Relaxed structures: Imm2 Cu2GeTe3(010) on F-43m GaAs(100)

4 cells of Cu2GeTe3(010) on 6 of GaAs(100), with [001] along [001]; the film is strained by −1.0% and −4.0% in the plane and +2.4% along its normal. The learned potential PET-MAD placed the film on the substrate, for up to three pairs of terminations. DFT then relaxed up to 6 Å on each side of the interface, with the rest of the substrate held and the rest of the film rigid, and the same atoms of each slab alone.

The interface (48 As, 16 Cu, 48 Ga, 8 Ge and 24 Te atoms), relaxed in r2SCAN+rVV10:
144
Lattice="3.9949 3.9949 0 -11.9848 11.9848 0 0 0 50.4" pbc="T T F"
As 0.002 5.972 7.539
As -3.992 9.967 7.539
As -7.987 13.962 7.539
Ga -1.498 5.989 9.325
Ga 1.494 5.989 9.332
Ga -5.493 9.984 9.325
Ga -2.501 9.984 9.332
Ga -9.488 13.979 9.325
Ga -6.496 13.979 9.332
As -1.998 3.994 10.651
As 1.998 3.991 10.652
As -5.993 7.989 10.651
As -1.997 7.986 10.652
As -9.988 11.984 10.651
As -5.991 11.981 10.652
Ga 0 0.022 12.084
Ga -3.995 4.017 12.084
Ga -0.001 3.974 12.083
Ga -7.99 8.011 12.084
Ga -3.996 7.969 12.083
Ga -7.991 11.964 12.083
As 0 1.998 13.499
As -3.995 5.992 13.499
As 0 5.992 13.499
As -7.99 9.987 13.499
As -3.995 9.987 13.499
As -7.99 13.982 13.499
Ga -1.997 1.998 14.912
Ga 1.997 1.997 14.912
Ga -5.992 5.992 14.912
Ga -1.997 5.992 14.912
Ga -9.987 9.987 14.912
Ga -5.992 9.987 14.912
As -1.997 3.995 16.324
As 1.997 3.995 16.324
As -5.992 7.99 16.324
As -1.997 7.99 16.324
As -9.987 11.985 16.324
As -5.992 11.985 16.324
Ga 0 0 17.736
Ga -3.995 3.995 17.736
Ga 0 3.995 17.736
Ga -7.99 7.99 17.736
Ga -3.995 7.99 17.736
Ga -7.99 11.985 17.736
As 0 1.998 19.149
As -3.995 5.992 19.149
As 0 5.992 19.149
As -7.99 9.987 19.149
As -3.995 9.987 19.149
As -7.99 13.982 19.149
Ga -1.997 1.998 20.561
Ga 1.998 1.998 20.561
Ga -5.992 5.992 20.561
Ga -1.997 5.992 20.561
Ga -9.987 9.987 20.561
Ga -5.992 9.987 20.561
As -1.997 3.995 21.974
As 1.997 3.995 21.974
As -5.992 7.99 21.974
As -1.997 7.99 21.974
As -9.987 11.985 21.974
As -5.992 11.985 21.974
Ga 0 0 23.386
Ga -3.995 3.995 23.386
Ga 0 3.995 23.386
Ga -7.99 7.99 23.386
Ga -3.995 7.99 23.386
Ga -7.99 11.985 23.386
As -0.006 1.999 24.8
As -3.992 5.994 24.783
As 0.026 5.982 24.767
As -8.003 9.989 24.813
As -3.993 10 24.792
As -8.006 13.973 24.814
Ga 1.975 2.035 26.249
Ga -1.967 5.922 26.151
Ga -5.987 5.993 26.195
Ga 1.99 5.963 26.227
Ga -5.988 10.04 26.198
Ga -6.011 13.972 26.24
As -1.92 7.935 27.494
As -1.979 3.971 27.612
As -5.923 8.041 27.597
As -10.083 11.982 27.609
As 1.955 4.024 27.691
As -5.961 11.962 27.726
Ga -3.871 7.816 28.901
Ga -3.976 4.05 28.987
Ga -7.855 8.165 29.046
Ga -8.093 12.058 28.973
Ga -0.049 0.191 29.142
Ga -0.058 3.859 29.14
As -4.132 5.998 30.493
As -8.359 10.071 30.553
As 0.053 2.035 30.697
Te -0.366 6.086 30.724
Te -2.823 9.679 30.668
Te -8.292 13.995 30.667
Cu -3.907 11.808 31.575
Cu 1.945 5.927 31.743
Cu -6.175 13.27 31.857
Te -6.251 10.69 32.057
Cu -2.246 7.571 32.305
Ge -1.637 4.002 33.597
Ge -10.577 13.261 33.67
Ge -4.156 7.096 33.81
Te 2.662 5.254 34.117
Te -7.024 7.491 34.058
Te -0.414 8.362 34.056
Te -10.18 10.47 34.117
Ge -7.564 10.068 34.301
Te -0.822 4.87 36.094
Cu -4.076 10.415 36.148
Cu -7.257 13.484 36.223
Te -9.732 13.917 36.174
Cu 1.658 4.393 36.317
Cu -1.196 7.364 36.272
Te -3.659 7.941 36.263
Te -6.498 11.081 36.383
Te -1.139 1.493 38.281
Cu -1.684 3.944 38.304
Te -4.136 4.489 38.281
Cu -4.68 6.941 38.304
Te -7.132 7.485 38.281
Cu -7.676 9.937 38.304
Te -10.128 10.481 38.281
Cu -10.672 12.933 38.304
Te -0.723 4.893 40.441
Te -3.719 7.889 40.441
Te -6.716 10.885 40.441
Te -9.712 13.881 40.441
Ge 1.93 4.548 40.537
Ge -1.066 7.545 40.537
Ge -4.063 10.541 40.537
Ge -7.059 13.537 40.537
Cu -1.979 3.637 42.181
Cu -4.976 6.633 42.181
Cu -7.972 9.629 42.181
Cu -10.968 12.626 42.181
Te -1.289 1.334 42.859
Te -4.285 4.33 42.859
Te -7.281 7.326 42.859
Te -10.277 10.323 42.859

The strained slab of Imm2 Cu2GeTe3(010) alone (16 Cu, 8 Ge and 24 Te atoms), relaxed in r2SCAN+rVV10:
48
Lattice="3.9949 3.9949 0 -11.9848 11.9848 0 0 0 25.6" pbc="T T F"
Te -0.774 4.85 7.206
Te -3.77 7.846 7.206
Te -6.766 10.843 7.206
Te -9.763 13.839 7.206
Cu 1.526 4.154 7.896
Cu -1.471 7.15 7.897
Cu -4.467 10.146 7.897
Cu -7.463 13.142 7.896
Ge -1.582 4.043 9.512
Ge -4.578 7.039 9.512
Ge -7.574 10.036 9.512
Ge -10.57 13.032 9.512
Te -1.239 1.389 9.657
Te -4.235 4.386 9.657
Te -7.231 7.382 9.657
Te -10.228 10.378 9.657
Cu 1.795 4.426 11.789
Te -0.647 4.98 11.782
Cu -1.201 7.422 11.79
Te -3.643 7.976 11.782
Cu -4.197 10.419 11.79
Te -6.639 10.972 11.782
Cu -7.193 13.415 11.79
Te -9.636 13.969 11.782
Te -1.141 1.493 13.831
Te -4.137 4.489 13.831
Te -7.133 7.486 13.831
Te -10.129 10.482 13.831
Cu -1.685 3.945 13.854
Cu -4.681 6.941 13.854
Cu -7.677 9.937 13.854
Cu -10.674 12.933 13.854
Te -0.724 4.893 15.991
Te -3.721 7.889 15.991
Te -6.717 10.886 15.991
Te -9.713 13.882 15.991
Ge 1.928 4.549 16.087
Ge -1.068 7.545 16.087
Ge -4.064 10.541 16.087
Ge -7.06 13.538 16.087
Cu -1.981 3.637 17.731
Cu -4.977 6.634 17.731
Cu -7.973 9.63 17.731
Cu -10.969 12.626 17.731
Te -1.29 1.335 18.409
Te -4.286 4.331 18.409
Te -7.282 7.327 18.409
Te -10.278 10.323 18.409

The interface (48 As, 16 Cu, 48 Ga, 8 Ge and 24 Te atoms), relaxed in r2SCAN+rVV10:
144
Lattice="3.9949 3.9949 0 -11.9848 11.9848 0 0 0 48" pbc="T T F"
Ga 0.001 -0.001 7.065
Ga -3.994 3.994 7.065
Ga -7.989 7.989 7.065
As -0.006 2.286 7.16
As -0.003 5.702 7.16
As -4.001 6.281 7.16
As -3.998 9.697 7.16
As -7.996 10.276 7.16
As -7.993 13.692 7.16
Ga 1.994 1.995 8.668
Ga -2.001 5.99 8.668
Ga 1.993 5.991 8.667
Ga -5.996 9.985 8.668
Ga -2.002 9.986 8.667
Ga -5.997 13.981 8.667
As -2 3.992 10.115
As 1.999 3.991 10.114
As -5.995 7.987 10.115
As -1.996 7.986 10.114
As -9.99 11.982 10.115
As -5.991 11.981 10.114
Ga 0 0 11.523
Ga -3.995 3.995 11.523
Ga 0 3.995 11.523
Ga -7.99 7.99 11.523
Ga -3.995 7.99 11.523
Ga -7.99 11.985 11.523
As 0 1.998 12.935
As -3.995 5.992 12.935
As 0 5.992 12.935
As -7.99 9.987 12.935
As -3.995 9.987 12.935
As -7.99 13.982 12.935
Ga -1.997 1.998 14.348
Ga 1.997 1.997 14.348
Ga -5.992 5.992 14.348
Ga -1.997 5.992 14.348
Ga -9.987 9.987 14.348
Ga -5.992 9.987 14.348
As -1.997 3.995 15.76
As 1.997 3.995 15.76
As -5.992 7.99 15.76
As -1.997 7.99 15.76
As -9.987 11.985 15.76
As -5.992 11.985 15.76
Ga 0 0 17.172
Ga -3.995 3.995 17.172
Ga 0 3.995 17.172
Ga -7.99 7.99 17.172
Ga -3.995 7.99 17.172
Ga -7.99 11.985 17.172
As 0 1.998 18.585
As -3.995 5.992 18.585
As 0 5.992 18.585
As -7.99 9.987 18.585
As -3.995 9.987 18.585
As -7.99 13.982 18.585
Ga -1.997 1.998 19.997
Ga 1.998 1.998 19.997
Ga -5.992 5.992 19.997
Ga -1.997 5.992 19.997
Ga -9.987 9.987 19.997
Ga -5.992 9.987 19.997
As -1.997 3.995 21.41
As 1.997 3.995 21.41
As -5.992 7.99 21.41
As -1.997 7.99 21.41
As -9.987 11.985 21.41
As -5.992 11.985 21.41
Ga -0.005 0.009 22.835
Ga 0.014 3.978 22.801
Ga -3.984 8.034 22.817
Ga -0.014 7.974 22.811
Ga -7.975 11.987 22.822
Ga -4.011 11.971 22.844
As -4.02 6.013 24.165
As 0.035 5.958 24.201
As -7.957 9.986 24.24
As -7.993 13.981 24.225
As 0.028 2.022 24.254
As -4.031 9.989 24.304
Ga -2.016 5.889 25.519
Ga -5.967 6.105 25.639
Ga -9.967 10.124 25.6
Ga -1.98 2.027 25.655
Ga -9.962 13.976 25.699
Ga -6.04 9.974 25.782
As -1.789 7.951 26.768
As -5.847 12.089 27.017
As -2.21 4.003 27.144
As 2.225 4.045 27.098
As -10.298 11.985 27.181
As -6.157 7.899 27.382
Ga -8.075 12.346 27.837
Ga 0.011 4.288 27.903
Ga -3.853 7.965 27.927
Cu -0.172 7.618 28.433
Cu 2.835 4.444 29.462
Cu -6.813 6.95 29.601
Te -5.382 11.203 29.726
Te -8.006 14.227 29.882
Te -2.258 8.4 29.999
Te 0.706 5.724 30.061
Cu -5.708 13.516 30.544
Te 0.126 1.692 31.813
Te -5.942 7.712 32.022
Ge -0.356 4.401 32.137
Te -2.989 4.825 32.078
Ge -9.185 13.31 32.09
Ge -5.956 10.395 32.169
Ge -3.284 7.461 32.252
Te -8.626 10.718 32.362
Cu -0.758 0.885 34.102
Cu -3.783 3.806 34.261
Te 0.748 5.335 34.32
Cu -6.75 6.815 34.253
Te -8.287 14.377 34.304
Te -2.24 8.372 34.431
Cu -5.868 13.753 34.368
Te -5.189 11.343 34.45
Te 0.233 1.845 36.37
Cu -0.312 4.297 36.393
Te -2.763 4.841 36.37
Cu -3.308 7.293 36.393
Te -5.759 7.838 36.37
Cu -6.304 10.29 36.393
Te -8.756 10.834 36.37
Cu -9.3 13.286 36.393
Te 0.637 5.258 38.53
Te -2.359 8.254 38.53
Te -5.356 11.25 38.53
Te -8.352 14.246 38.53
Ge -0.706 0.919 38.626
Ge -3.702 3.916 38.626
Ge -6.699 6.912 38.626
Ge -9.695 9.908 38.626
Cu -0.619 4.001 40.27
Cu -3.615 6.998 40.27
Cu -6.611 9.994 40.27
Cu -9.608 12.99 40.27
Te 0.074 1.696 40.948
Te -2.922 4.692 40.948
Te -5.918 7.689 40.948
Te -8.914 10.685 40.948
